Relaxed structures from a DFT study of As on Ta's site in Ta2O5 (C2/c)

They can include metastable forms and reference structures, such as a clean host or a free molecule. Learned potentials proposed many of the starting structures, and made any amorphous part.

A periodic cell (AsO50Ta19), relaxed in r2SCAN:
70
Lattice="6.4114 -7.3006 0.0282 -7.7548 -2.4335 5.341 -5.068 -7.3006 -5.3974" pbc="T T T"
Ta -0.628 -13.435 -4.123
O -5.226 -6.725 -4.033
Ta -3.624 -11.023 -3.949
As -3.538 -6.061 -3.882
O -1.742 -14.951 -3.399
O -1.807 -10.072 -3.368
O 2.171 -11.947 -2.871
O -4.311 -9.502 -2.829
O -0.76 -12.445 -2.57
O -7.179 -10.016 -2.586
O -0.772 -7.553 -2.545
O -3.308 -6.9 -2.144
O -3.297 -11.875 -1.998
O 3.116 -9.395 -2.001
Ta -1.469 -10.962 -1.458
Ta -7.847 -8.51 -1.476
O 0.327 -10.278 -1.38
O -6.075 -7.796 -1.389
Ta -1.414 -6.043 -1.446
O -6.082 -12.68 -1.348
Ta 2.109 -10.964 -1.293
Ta -4.294 -8.488 -1.311
O 0.352 -5.343 -1.349
Ta -4.333 -13.465 -1.194
Ta 2.138 -6.056 -1.223
O -2.443 -14.267 -0.688
O -8.894 -11.799 -0.698
O -2.464 -9.381 -0.716
O 3.983 -6.953 -0.657
O -2.458 -4.52 -0.714
O -4.978 -9.975 -0.166
O -4.971 -5.139 -0.169
O 1.446 -7.558 -0.128
O 1.449 -2.68 -0.087
O -4.959 -14.918 -0.049
O -7.851 -14.329 0.101
O -1.457 -11.9 0.143
O -7.865 -9.461 0.105
O -1.481 -7.029 0.097
O -1.445 -2.157 0.135
O -3.96 -7.626 0.645
O -3.962 -2.788 0.628
O -3.963 -12.506 0.683
O -10.438 -9.974 0.69
O 2.489 -5.22 0.701
Ta -8.556 -10.945 1.226
Ta -2.121 -8.539 1.245
Ta -8.526 -6.101 1.2
Ta -2.118 -3.67 1.236
O -6.778 -11.643 1.319
O -0.335 -9.216 1.319
O -6.755 -6.809 1.315
O -0.348 -4.39 1.319
Ta -4.993 -10.952 1.392
Ta 1.454 -8.532 1.436
Ta -4.98 -6.09 1.411
O -9.594 -7.681 1.927
O -3.132 -10.079 1.975
O -3.147 -5.199 1.992
O -5.619 -9.464 2.547
O 0.775 -7.073 2.591
O -5.66 -4.602 2.558
O -2.125 -7.543 2.797
O -8.544 -5.169 2.792
O -4.615 -2.104 3.343
O -4.623 -6.948 3.352
Ta -2.804 -10.955 3.918
Ta -2.796 -6.043 3.939
O -1.038 -10.225 3.994
Ta -5.681 -3.607 4.117

A periodic cell (AsO50Ta19, charge +2), relaxed in r2SCAN:
70
Lattice="6.4114 -7.3006 0.0282 -7.7548 -2.4335 5.341 -5.068 -7.3006 -5.3974" pbc="T T T"
Ta -0.729 -13.408 -4.137
Ta -3.619 -11.001 -3.961
O -5.307 -6.747 -4.02
As -3.642 -6.283 -4
O -1.776 -14.952 -3.375
O -1.794 -10.061 -3.369
O 2.797 -11.888 -2.986
O -4.321 -9.513 -2.846
O -0.829 -7.425 -2.657
O -0.762 -12.465 -2.556
O -7.181 -10.018 -2.55
O -3.354 -6.932 -2.202
O -3.254 -11.878 -1.978
O 3.115 -9.398 -1.995
Ta -1.473 -10.924 -1.529
O 0.406 -10.359 -1.492
Ta -7.851 -8.491 -1.485
O -6.084 -7.797 -1.383
Ta -1.441 -6.076 -1.385
O -6.088 -12.696 -1.322
Ta -4.318 -8.518 -1.308
O 0.315 -5.356 -1.334
Ta 2.104 -6.058 -1.234
Ta -4.347 -13.453 -1.141
Ta 2.174 -10.87 -1.071
O -8.901 -11.799 -0.707
O -2.448 -9.374 -0.735
O 3.954 -6.965 -0.662
O -2.449 -14.26 -0.611
O -2.445 -4.531 -0.636
O -4.979 -9.997 -0.17
O -4.949 -5.198 -0.242
O -4.973 -14.992 -0.074
O 1.431 -7.563 -0.127
O 1.453 -2.714 -0.121
O -7.865 -14.327 0.109
O -7.873 -9.464 0.093
O -1.462 -7.063 0.127
O -1.363 -11.761 0.179
O -1.467 -2.176 0.17
O -10.464 -10.041 0.649
O -3.953 -7.652 0.631
O -3.992 -2.789 0.635
O -3.937 -12.473 0.65
O 2.49 -5.23 0.706
Ta -8.447 -5.897 1.124
Ta -8.504 -10.95 1.175
O -6.768 -11.673 1.339
O -0.343 -9.238 1.334
Ta -2.132 -8.577 1.262
O -6.773 -6.81 1.299
Ta -2.053 -3.699 1.294
Ta -4.993 -10.93 1.418
Ta -4.975 -6.126 1.377
O -0.319 -4.436 1.371
Ta 1.396 -8.456 1.488
O -3.147 -10.093 1.994
O -3.156 -5.206 1.99
O -9.905 -7.44 2.104
O -5.655 -9.456 2.528
O -5.671 -4.609 2.478
O 0.751 -7.029 2.599
O -2.131 -7.561 2.802
O -8.543 -5.152 2.808
O -4.641 -6.956 3.336
O -4.632 -2.106 3.335
Ta -2.805 -6.071 3.924
Ta -2.794 -10.956 3.957
O -1.028 -10.244 4.018
Ta -5.669 -3.653 4.042

A periodic cell (AsO50Ta19, charge -2), relaxed in r2SCAN:
70
Lattice="6.4114 -7.3006 0.0282 -7.7548 -2.4335 5.341 -5.068 -7.3006 -5.3974" pbc="T T T"
O 0.96 -14.048 -4.12
Ta -0.785 -13.383 -4.131
Ta -3.63 -10.957 -3.95
As -3.801 -5.931 -4.017
O -1.786 -14.935 -3.379
O -1.774 -10.095 -3.395
O 2.029 -11.805 -2.902
O -4.267 -9.434 -2.853
O -7.175 -9.979 -2.596
O -0.782 -7.58 -2.553
O -0.769 -12.436 -2.539
O -3.285 -11.819 -2.008
O 3.146 -9.39 -1.985
O -3.253 -6.967 -1.759
Ta -7.844 -8.491 -1.462
Ta -1.486 -6.085 -1.455
O -6.065 -12.609 -1.407
Ta -1.442 -10.942 -1.436
O -6.072 -7.775 -1.381
Ta 2.114 -10.944 -1.279
O 0.341 -10.222 -1.332
Ta -4.29 -8.48 -1.261
O 0.34 -5.381 -1.292
Ta -4.322 -13.397 -1.233
Ta 2.097 -6.043 -1.244
O -8.812 -11.844 -0.796
O -2.468 -14.265 -0.665
O -2.445 -9.392 -0.683
O 3.95 -6.934 -0.672
O -2.457 -4.494 -0.693
O -5.131 -14.807 -0.198
O -4.942 -5.144 -0.186
O 1.441 -2.749 -0.163
O -4.955 -10 -0.149
O 1.463 -7.579 -0.132
O -7.895 -14.288 0.117
O -1.405 -11.876 0.132
O -7.802 -9.449 0.102
O -1.444 -2.143 0.125
O -1.399 -7.016 0.187
O -10.241 -10.248 0.504
O -3.935 -12.511 0.684
O -3.956 -7.669 0.726
O 2.427 -5.21 0.694
O -3.955 -2.773 0.669
Ta -8.566 -10.954 1.196
Ta -2.1 -8.512 1.235
Ta -2.117 -3.655 1.232
O -6.737 -11.667 1.274
O -6.723 -6.794 1.302
Ta -8.512 -6.089 1.251
O -0.34 -4.348 1.345
Ta -4.989 -10.963 1.419
O -0.325 -9.249 1.354
Ta 1.443 -8.533 1.442
Ta -4.965 -6.079 1.417
O -3.13 -10.062 2.002
O -3.092 -5.218 1.964
O -9.365 -7.543 2.104
O -5.658 -9.477 2.538
O -5.59 -4.607 2.516
O 0.786 -7.03 2.566
O -2.094 -7.584 2.832
O -8.469 -5.054 2.785
O -4.616 -6.961 3.346
O -4.606 -2.081 3.344
Ta -2.768 -10.896 3.925
Ta -2.752 -6.064 3.922
O -0.99 -10.205 4.033
Ta -5.631 -3.619 4.128

A periodic cell (AsO50Ta19, charge -1, atomic moments summing to 0.9 μB), relaxed in r2SCAN:
70
Lattice="6.4114 -7.3006 0.0282 -7.7548 -2.4335 5.341 -5.068 -7.3006 -5.3974" pbc="T T T"
Ta -0.706 -13.417 -4.129
O -5.336 -6.759 -4.083
Ta -3.627 -10.989 -3.957
As -3.67 -5.988 -3.961
O -1.765 -14.948 -3.393
O -1.793 -10.088 -3.383
O 2.101 -11.883 -2.888
O -4.289 -9.477 -2.844
O -0.767 -12.444 -2.557
O -7.178 -10.004 -2.591
O -0.786 -7.568 -2.556
O -3.291 -11.851 -2.005
O 3.128 -9.4 -1.991
O -3.284 -6.946 -1.917
Ta -7.845 -8.504 -1.47
O -6.071 -12.656 -1.372
Ta -1.455 -10.956 -1.444
O 0.336 -10.254 -1.357
O -6.076 -7.789 -1.384
Ta -1.465 -6.076 -1.446
Ta 2.11 -10.959 -1.277
Ta -4.291 -8.485 -1.289
O 0.335 -5.37 -1.332
Ta -4.317 -13.423 -1.226
Ta 2.107 -6.053 -1.236
O -2.455 -14.267 -0.682
O -8.858 -11.829 -0.747
O -2.455 -9.396 -0.696
O 3.965 -6.949 -0.664
O -2.458 -4.511 -0.7
O -4.969 -9.993 -0.154
O -4.957 -5.148 -0.175
O -5.03 -14.885 -0.141
O 1.452 -7.572 -0.132
O 1.441 -2.726 -0.137
O -7.864 -14.318 0.107
O -1.435 -11.896 0.135
O -7.833 -9.458 0.1
O -1.439 -7.029 0.145
O -1.445 -2.157 0.131
O -10.342 -10.12 0.578
O -3.959 -2.786 0.645
O -3.953 -12.514 0.679
O -3.958 -7.654 0.689
O 2.464 -5.221 0.699
Ta -8.582 -10.946 1.204
Ta -2.118 -8.537 1.245
Ta -8.524 -6.106 1.232
Ta -2.115 -3.67 1.237
O -6.771 -11.656 1.294
O -0.332 -9.239 1.336
O -6.742 -6.808 1.311
O -0.342 -4.378 1.333
Ta -5.003 -10.967 1.403
Ta 1.444 -8.537 1.438
Ta -4.977 -6.09 1.418
O -3.135 -10.077 1.991
O -9.499 -7.607 2.004
O -3.119 -5.214 1.98
O -5.642 -9.477 2.543
O -5.622 -4.609 2.538
O 0.781 -7.051 2.57
O -2.109 -7.569 2.816
O -8.506 -5.116 2.789
O -4.612 -2.097 3.336
O -4.62 -6.961 3.351
Ta -2.791 -10.932 3.923
Ta -2.777 -6.06 3.931
O -1.017 -10.22 4.009
Ta -5.659 -3.61 4.125

A periodic cell (AsO50Ta19, charge +1, atomic moments summing to 0.9 μB), relaxed in r2SCAN:
70
Lattice="6.4114 -7.3006 0.0282 -7.7548 -2.4335 5.341 -5.068 -7.3006 -5.3974" pbc="T T T"
Ta -0.627 -13.43 -4.12
Ta -3.622 -11.009 -3.955
O -5.217 -6.717 -4.018
As -3.562 -6.04 -3.804
O -1.74 -14.948 -3.384
O -1.801 -10.059 -3.361
O 2.156 -11.943 -2.859
O -4.313 -9.503 -2.824
O -0.764 -12.435 -2.57
O -7.168 -10.024 -2.58
O -0.768 -7.547 -2.554
O -3.312 -6.903 -2.145
O -3.298 -11.865 -2.008
O 3.125 -9.401 -1.993
Ta -1.448 -10.952 -1.451
Ta -7.837 -8.523 -1.495
O 0.337 -10.262 -1.367
O -6.076 -7.798 -1.378
Ta -1.396 -6.048 -1.437
O -6.073 -12.708 -1.321
Ta 2.118 -10.953 -1.265
Ta -4.293 -8.506 -1.296
O 0.36 -5.337 -1.343
Ta -4.297 -13.407 -1.22
Ta 2.142 -6.057 -1.218
O -2.477 -14.294 -0.678
O -8.896 -11.796 -0.689
O -2.465 -9.386 -0.711
O -2.455 -4.525 -0.707
O 3.985 -6.953 -0.644
O -4.985 -9.988 -0.164
O -4.972 -5.14 -0.17
O 1.447 -7.552 -0.118
O 1.456 -2.634 -0.072
O -4.941 -14.931 -0.004
O -7.854 -14.329 0.106
O -1.463 -11.921 0.134
O -7.9 -9.47 0.103
O -1.471 -7.038 0.102
O -1.437 -2.159 0.146
O -3.956 -7.634 0.645
O -3.955 -2.789 0.632
O -3.96 -12.514 0.679
O -10.461 -9.909 0.69
O 2.486 -5.208 0.705
Ta -8.506 -10.97 1.229
Ta -2.11 -8.538 1.25
Ta -8.524 -6.108 1.212
Ta -2.111 -3.679 1.235
O -6.755 -11.665 1.336
O -0.33 -9.227 1.322
O -6.757 -6.821 1.309
O -0.337 -4.394 1.323
Ta -4.968 -10.943 1.408
Ta 1.455 -8.537 1.435
Ta -4.977 -6.108 1.4
O -9.615 -7.681 1.949
O -3.129 -10.084 1.978
O -3.148 -5.2 1.997
O -5.672 -4.613 2.536
O -5.621 -9.468 2.551
O 0.773 -7.088 2.615
O -2.123 -7.545 2.803
O -8.541 -5.17 2.797
O -4.611 -2.114 3.337
O -4.623 -6.948 3.353
Ta -2.793 -10.954 3.932
Ta -2.806 -6.055 3.934
O -1.031 -10.221 3.989
Ta -5.675 -3.619 4.074

A periodic cell (AsO50Ta19, charge +2), relaxed in r2SCAN:
70
Lattice="6.4114 -7.3006 0.0282 -7.7548 -2.4335 5.341 -5.068 -7.3006 -5.3974" pbc="T T T"
Ta -0.711 -13.407 -4.099
Ta -3.6 -10.946 -3.99
O -5.328 -6.698 -3.874
As -3.735 -5.942 -3.602
O -1.754 -14.949 -3.366
O -1.771 -10.064 -3.366
O 2.041 -11.805 -2.844
O -4.305 -9.479 -2.84
O -7.158 -10.038 -2.564
O -0.836 -7.551 -2.639
O -0.813 -12.407 -2.544
O -3.358 -6.896 -2.116
O -3.313 -11.822 -2.031
O 3.155 -9.387 -1.967
Ta -7.851 -8.554 -1.466
Ta -1.39 -6.056 -1.467
Ta -1.409 -10.925 -1.415
O 0.357 -5.35 -1.378
Ta -4.196 -13.329 -1.288
O -6.036 -12.807 -1.274
O 0.346 -10.206 -1.292
Ta -4.325 -8.553 -1.267
O -6.095 -7.834 -1.319
Ta 2.128 -10.895 -1.169
Ta 2.147 -6.066 -1.249
O -2.501 -14.314 -0.679
O -8.886 -11.788 -0.67
O -2.474 -9.386 -0.713
O -2.452 -4.533 -0.694
O 3.98 -6.952 -0.648
O -4.981 -10.057 -0.178
O -4.965 -5.146 -0.176
O 1.452 -7.551 -0.142
O 1.484 -2.518 -0.06
O -4.981 -15.242 -0.033
O -7.866 -14.329 0.114
O -1.506 -11.927 0.137
O -7.927 -9.532 0.119
O -1.467 -7.053 0.079
O -1.407 -2.162 0.167
O -10.72 -9.31 0.322
O -3.956 -7.659 0.641
O -3.99 -12.597 0.669
O 2.466 -5.183 0.684
O -3.929 -2.775 0.654
Ta -8.332 -11.092 1.228
Ta -2.081 -8.532 1.238
Ta -8.54 -6.133 1.234
O -0.313 -9.234 1.318
O -6.763 -6.836 1.299
O -0.3 -4.383 1.318
Ta -2.077 -3.7 1.253
O -6.648 -11.775 1.41
Ta -4.869 -10.955 1.431
Ta 1.457 -8.508 1.429
Ta -4.978 -6.143 1.38
O -3.112 -10.101 1.957
O -9.707 -7.632 2.004
O -3.139 -5.207 2.001
O -5.624 -9.483 2.522
O -5.686 -4.614 2.472
O 0.774 -7.071 2.591
O -2.128 -7.562 2.801
O -8.541 -5.171 2.794
O -4.625 -6.944 3.342
O -4.599 -2.116 3.297
O -1.031 -10.22 3.913
Ta -2.788 -6.075 3.931
Ta -2.781 -10.956 3.963
Ta -5.677 -3.612 3.976

A periodic cell (AsO50Ta19, charge +2), relaxed in r2SCAN:
70
Lattice="6.4114 -7.3006 0.0282 -7.7548 -2.4335 5.341 -5.068 -7.3006 -5.3974" pbc="T T T"
O 1.207 -13.89 -4.285
Ta -0.83 -13.313 -4.135
Ta -3.64 -10.892 -4.004
As -3.354 -6.15 -3.66
O -1.747 -14.915 -3.389
O -1.775 -10.06 -3.359
O -4.294 -9.436 -2.86
O 2.22 -12.043 -2.783
O -7.177 -10.003 -2.558
O -0.755 -12.425 -2.536
O -0.734 -7.548 -2.514
O -3.277 -11.774 -2.07
O -3.268 -6.953 -2.052
O 3.13 -9.416 -2.022
Ta -1.363 -10.847 -1.461
Ta -7.843 -8.51 -1.482
Ta -4.202 -13.216 -1.354
O -6.069 -7.77 -1.415
Ta -1.324 -6.063 -1.356
O -6.046 -12.737 -1.316
O 0.399 -10.23 -1.344
Ta 2.167 -6.085 -1.279
O 0.395 -5.309 -1.309
Ta 2.175 -10.996 -1.249
Ta -4.331 -8.556 -1.232
O -2.624 -14.328 -0.668
O -8.885 -11.765 -0.703
O -2.438 -9.368 -0.707
O 3.964 -6.949 -0.686
O -2.418 -4.532 -0.683
O -4.964 -10.059 -0.19
O -4.964 -5.142 -0.152
O 1.443 -2.646 -0.16
O 1.452 -7.54 -0.128
O -7.91 -14.273 0.112
O -1.514 -11.914 0.081
O -7.837 -9.434 0.113
O -1.428 -2.152 0.141
O -5.603 -15.427 0.228
O -1.427 -7.032 0.177
O -4.043 -12.629 0.645
O -3.953 -7.649 0.646
O -3.935 -2.78 0.644
O 2.485 -5.193 0.723
O -10.378 -9.995 0.765
Ta -8.519 -10.921 1.233
Ta -8.515 -6.079 1.173
O -6.762 -11.678 1.323
O -0.327 -9.241 1.325
Ta -2.115 -8.551 1.288
O -6.759 -6.809 1.28
Ta -2.104 -3.658 1.253
Ta -4.989 -11.015 1.423
Ta 1.442 -8.534 1.42
Ta -4.977 -6.105 1.417
O -0.321 -4.362 1.354
O -3.143 -10.106 1.961
O -9.553 -7.709 1.958
O -3.127 -5.197 1.996
O -5.646 -9.476 2.496
O -5.645 -4.585 2.524
O 0.771 -7.067 2.605
O -2.135 -7.566 2.837
O -8.56 -5.17 2.763
O -4.622 -6.944 3.346
O -4.608 -2.073 3.339
Ta -2.784 -10.949 3.924
Ta -2.788 -6.024 3.932
O -1.025 -10.241 3.951
Ta -5.648 -3.586 4.06

A periodic cell (AsO120Ta47), relaxed in r2SCAN:
168
Lattice="-12.8228 0 -0.0563 -3.7247 7.3006 -10.7666 -3.7247 -7.3006 -10.7666" pbc="T T T"
O -17.872 -0.237 -20.842
O -7.601 0.578 -20.168
O -10.533 -0.347 -19.556
O -13.07 0.268 -18.993
O -15.966 -0.265 -18.726
O -18.508 0.396 -18.337
O -12.07 -2.088 -18.18
Ta -10.235 -1.199 -17.604
Ta -16.621 1.245 -17.636
O -8.458 -0.487 -17.519
O -14.861 1.95 -17.538
Ta -6.683 -1.182 -17.445
Ta -13.082 1.221 -17.414
O -17.668 -2.069 -16.916
O -17.655 2.771 -16.901
O -11.252 0.341 -16.842
O -7.346 -2.684 -16.313
O -13.762 -0.277 -16.295
O -7.346 2.15 -16.317
O -16.675 0.266 -16.086
O -10.235 -2.167 -16.036
O -10.237 2.689 -16.023
O -12.745 -2.789 -15.496
O -6.34 -0.333 -15.502
O -12.754 2.093 -15.476
Ta -17.33 -1.241 -14.955
Ta -17.328 3.626 -14.952
Ta -10.902 -3.674 -14.921
O -15.558 -1.945 -14.86
Ta -10.919 1.2 -14.889
O -9.125 -4.376 -14.835
O -9.14 0.494 -14.813
O -15.547 2.927 -14.849
Ta -7.353 -3.664 -14.749
Ta -13.773 -1.266 -14.73
Ta -7.363 1.199 -14.736
Ta -13.777 3.647 -14.736
O -5.514 -2.777 -14.162
O -11.934 -0.358 -14.157
O -5.522 2.083 -14.157
O -11.933 4.53 -14.162
O -14.439 -4.647 -13.6
O -8.024 -2.171 -13.62
O -14.44 0.252 -13.631
O -8.03 2.702 -13.618
O -14.441 5.151 -13.607
O -17.32 -5.137 -13.388
O -17.328 -0.267 -13.391
O -17.324 4.586 -13.382
O -10.908 -2.716 -13.346
O -10.923 2.177 -13.328
O -7 -4.521 -12.799
O -13.437 -2.143 -12.786
O -7.017 0.335 -12.792
O -13.428 2.785 -12.796
O -7.007 5.201 -12.791
Ta -11.55 -6.073 -12.238
Ta -5.164 -3.634 -12.208
Ta -11.606 -1.23 -12.226
Ta -5.176 1.23 -12.207
O -16.22 1.933 -12.168
Ta -11.597 3.689 -12.214
Ta -5.17 6.089 -12.21
O -9.772 -5.372 -12.134
O -16.208 -2.956 -12.148
O -9.822 -0.525 -12.133
Ta -14.442 1.229 -12.071
O -9.812 4.376 -12.129
Ta -14.458 6.15 -12.052
Ta -7.991 -6.066 -12.034
Ta -14.458 -3.735 -11.986
Ta -8.039 -1.211 -12.045
Ta -8.034 3.666 -12.046
O -12.561 -4.537 -11.478
O -6.185 -2.092 -11.469
O -12.599 0.336 -11.488
O -6.189 2.776 -11.468
O -12.617 5.243 -11.462
O -15.108 -0.273 -10.956
O -8.683 -2.725 -10.926
O -8.697 2.158 -10.932
O -15.106 4.636 -10.939
O -8.673 7.029 -10.926
O -15.081 -5.188 -10.838
O -11.572 -7.028 -10.662
O -11.589 2.709 -10.657
O -5.154 -4.601 -10.638
O -11.575 -2.184 -10.639
O -5.174 0.26 -10.642
O -5.166 5.135 -10.634
O -7.631 -5.226 -10.093
O -14.072 -2.788 -10.106
O -7.683 -0.357 -10.102
O -14.094 2.087 -10.128
O -7.682 4.517 -10.099
Ta -12.232 -3.686 -9.553
Ta -5.693 -6.131 -9.515
Ta -5.839 -1.248 -9.522
O -10.474 0.49 -9.455
Ta -12.25 1.193 -9.548
Ta -5.839 3.629 -9.52
Ta -12.258 6.093 -9.539
O -10.462 -4.397 -9.446
Ta -8.67 -3.71 -9.366
O -4.06 -1.949 -9.428
Ta -15.106 -1.245 -9.391
Ta -8.696 1.191 -9.363
O -4.059 2.926 -9.435
Ta -15.106 3.632 -9.395
O -10.478 5.399 -9.444
Ta -8.681 6.074 -9.356
As -15.011 -6.066 -9.311
O -13.309 -5.26 -8.832
O -6.845 -2.795 -8.779
O -13.262 -0.354 -8.809
O -6.855 2.082 -8.786
O -13.272 4.538 -8.811
O -2.88 -4.652 -8.269
O -9.347 -2.197 -8.24
O -2.949 0.261 -8.221
O -9.364 2.696 -8.245
O -2.97 5.129 -8.218
O -5.813 -5.151 -7.956
O -12.256 -2.737 -7.971
O -5.84 -0.275 -7.957
O -12.254 2.17 -7.985
O -5.841 4.59 -7.948
O -14.762 2.781 -7.452
O -8.336 -4.544 -7.404
O -14.759 -2.104 -7.449
O -8.349 0.336 -7.419
Ta -12.918 -1.211 -6.868
Ta -12.921 3.674 -6.871
Ta -6.497 -3.658 -6.835
O -4.711 -2.964 -6.774
O -11.139 -0.516 -6.782
Ta -6.507 1.228 -6.839
O -11.142 4.372 -6.772
Ta -2.936 -3.675 -6.695
Ta -9.358 -1.218 -6.684
Ta -2.953 1.233 -6.655
O -4.731 1.935 -6.749
Ta -9.366 3.664 -6.677
O -7.516 -2.105 -6.097
O -13.934 0.339 -6.133
O -7.525 2.774 -6.1
O -10.035 2.168 -5.555
O -10.036 -2.703 -5.545
O -3.625 -0.27 -5.539
O -12.924 -2.172 -5.297
O -6.509 0.263 -5.27
O -12.93 2.707 -5.303
O -2.617 -2.797 -4.738
O -9.016 -0.351 -4.734
O -2.611 2.088 -4.714
Ta -7.179 -1.242 -4.156
Ta -13.592 1.192 -4.186
O -5.402 -1.948 -4.067
O -11.815 0.489 -4.1
Ta -3.624 -1.246 -3.978
Ta -10.038 1.195 -3.988
O -1.783 -0.357 -3.396
O -8.19 2.083 -3.411
O -4.269 0.254 -2.833
O -7.163 -0.276 -2.584
O -9.671 0.342 -2.047
O -12.506 -0.477 -1.425
O -2.42 0.345 -0.685

A periodic cell (AsO120Ta47, charge +2), relaxed in r2SCAN:
168
Lattice="-12.8228 0 -0.0563 -3.7247 7.3006 -10.7666 -3.7247 -7.3006 -10.7666" pbc="T T T"
O -17.904 -0.299 -20.875
O -7.684 0.553 -20.15
O -10.562 -0.35 -19.559
O -13.08 0.27 -19.005
O -16.021 -0.133 -18.837
O -18.552 0.374 -18.401
O -12.073 -2.085 -18.18
Ta -10.239 -1.213 -17.597
Ta -16.627 1.224 -17.583
O -8.467 -0.499 -17.519
O -14.876 1.94 -17.528
Ta -6.701 -1.218 -17.441
Ta -13.083 1.211 -17.427
O -17.671 -2.066 -16.919
O -11.252 0.346 -16.855
O -17.624 2.776 -16.83
O -7.31 2.116 -16.387
O -7.357 -2.701 -16.31
O -13.763 -0.273 -16.298
O -16.645 0.245 -16.063
O -10.236 -2.162 -16.018
O -10.209 2.714 -16.034
O -12.749 -2.782 -15.49
O -6.325 -0.333 -15.517
O -12.723 2.092 -15.497
Ta -10.914 -3.668 -14.915
O -15.567 -1.964 -14.855
Ta -17.347 -1.269 -14.938
Ta -10.889 1.216 -14.923
Ta -17.231 3.615 -14.907
O -9.139 -4.383 -14.823
O -9.116 0.505 -14.842
Ta -7.34 1.207 -14.758
O -15.492 2.898 -14.827
Ta -13.716 3.644 -14.764
Ta -7.373 -3.674 -14.736
Ta -13.799 -1.273 -14.734
O -11.921 -0.346 -14.171
O -5.503 2.099 -14.168
O -11.92 4.54 -14.172
O -5.521 -2.791 -14.15
O -8.008 2.72 -13.658
O -14.449 5.146 -13.669
O -14.431 -4.647 -13.578
O -8.021 -2.17 -13.618
O -14.427 0.249 -13.632
O -17.328 -5.136 -13.372
O -17.332 -0.274 -13.392
O -10.906 2.178 -13.35
O -17.308 4.598 -13.359
O -10.909 -2.714 -13.331
O -7.012 -4.519 -12.78
O -13.428 -2.148 -12.785
O -7.013 0.346 -12.819
O -13.41 2.795 -12.811
O -7.006 5.218 -12.8
Ta -11.592 -1.154 -12.318
Ta -11.568 -6.068 -12.24
Ta -5.167 -3.636 -12.195
O -9.809 -0.495 -12.174
Ta -5.173 1.234 -12.212
O -16.22 1.944 -12.189
Ta -11.575 3.679 -12.228
Ta -5.174 6.103 -12.204
O -9.797 -5.349 -12.112
O -16.203 -2.976 -12.125
Ta -8.025 -1.198 -12.051
Ta -14.44 1.25 -12.083
Ta -8.024 3.659 -12.065
O -9.798 4.38 -12.143
Ta -14.461 6.108 -12.113
Ta -8.023 -6.041 -12.012
Ta -14.456 -3.738 -11.969
O -6.184 -2.088 -11.474
O -12.595 0.356 -11.504
O -6.185 2.783 -11.479
O -12.611 5.244 -11.468
O -12.569 -4.527 -11.401
O -15.112 -0.243 -10.958
O -8.69 2.163 -10.952
O -15.096 4.616 -10.968
O -15.096 -5.266 -10.851
O -8.691 -2.707 -10.926
O -8.691 7.035 -10.928
O -11.596 -7.039 -10.674
O -11.577 2.718 -10.663
O -5.161 -4.596 -10.618
O -11.503 -2.039 -10.627
O -5.171 0.267 -10.646
O -5.171 5.152 -10.628
O -7.65 -5.222 -10.083
O -14.061 -2.736 -10.142
O -7.679 -0.346 -10.112
O -14.085 2.096 -10.138
O -7.68 4.522 -10.114
Ta -12.169 -3.457 -9.635
Ta -12.244 1.204 -9.551
Ta -12.223 6.055 -9.567
Ta -5.8 -6.106 -9.525
Ta -5.835 -1.233 -9.524
O -10.468 0.506 -9.458
Ta -5.834 3.632 -9.526
As -15.12 -6.286 -9.423
O -10.489 -4.365 -9.438
Ta -8.691 -3.671 -9.354
O -4.054 -1.939 -9.434
Ta -15.118 -1.196 -9.389
Ta -8.691 1.206 -9.373
O -4.058 2.927 -9.448
Ta -15.106 3.632 -9.408
O -10.473 5.374 -9.421
Ta -8.666 6.067 -9.361
O -6.848 -2.789 -8.787
O -13.259 -0.335 -8.799
O -6.852 2.089 -8.789
O -13.271 4.553 -8.807
O -13.613 -4.987 -8.65
O -15.066 -4.594 -8.427
O -9.351 -2.169 -8.244
O -2.955 0.284 -8.219
O -9.36 2.705 -8.249
O -2.981 5.125 -8.236
O -5.824 -5.16 -7.954
O -12.246 -2.684 -7.959
O -5.837 -0.27 -7.954
O -12.251 2.18 -7.987
O -5.846 4.59 -7.95
O -14.762 2.79 -7.454
O -8.322 -4.53 -7.403
O -14.755 -2.08 -7.445
O -8.342 0.35 -7.424
O -4.641 -3.048 -6.867
Ta -12.917 3.675 -6.869
Ta -6.507 -3.644 -6.85
Ta -12.901 -1.178 -6.847
O -11.126 -0.488 -6.76
Ta -6.506 1.244 -6.844
O -11.145 4.389 -6.774
Ta -9.347 -1.189 -6.68
O -4.729 1.948 -6.746
Ta -9.372 3.668 -6.679
Ta -2.953 1.257 -6.647
Ta -2.866 -3.556 -6.483
O -7.492 -2.088 -6.107
O -13.935 0.354 -6.125
O -7.529 2.781 -6.092
O -10.011 -2.704 -5.57
O -3.62 -0.265 -5.535
O -10.042 2.178 -5.549
O -12.933 -2.167 -5.279
O -6.505 0.28 -5.269
O -12.934 2.717 -5.294
O -2.624 -2.785 -4.737
O -9.008 -0.342 -4.731
O -2.617 2.09 -4.705
Ta -7.171 -1.213 -4.156
Ta -13.588 1.209 -4.18
O -5.395 -1.938 -4.081
O -11.817 0.494 -4.091
Ta -10.044 1.202 -3.986
Ta -3.656 -1.157 -3.926
O -1.791 -0.344 -3.389
O -8.201 2.091 -3.389
O -4.319 0.301 -2.845
O -7.153 -0.262 -2.576
O -9.675 0.331 -2.046
O -12.502 -0.48 -1.417
O -2.451 0.354 -0.695
